Relaxed crystal structures

NaLaCu2P2 (P-3m1), relaxed in r2SCAN+rVV10:
{"group": "P-3m1", "cell": {"a": 4.046, "c": 7.89}, "sites": [["Na", "1a", 0, 0, 0], ["La", "1b", 0, 0, 0.5], ["Cu", "2d", "1/3", "2/3", 0.2344], ["P", "2d", "1/3", "2/3", 0.7454]]}

CaNi4P3 (P4/mmm), relaxed in r2SCAN+rVV10:
{"group": "P4/mmm", "cell": {"a": 3.806, "c": 7.189}, "sites": [["Ca", "1a", 0, 0, 0], ["Ni", "4i", 0, 0.5, 0.3244], ["P", "1b", 0, 0, 0.5], ["P", "2h", 0.5, 0.5, 0.1606]]}

SrCu4P3 (P4/mmm), relaxed in r2SCAN+rVV10:
{"group": "P4/mmm", "cell": {"a": 4.052, "c": 7.377}, "sites": [["Sr", "1a", 0, 0, 0], ["Cu", "4i", 0, 0.5, 0.3272], ["P", "1b", 0, 0, 0.5], ["P", "2h", 0.5, 0.5, 0.1558]]}
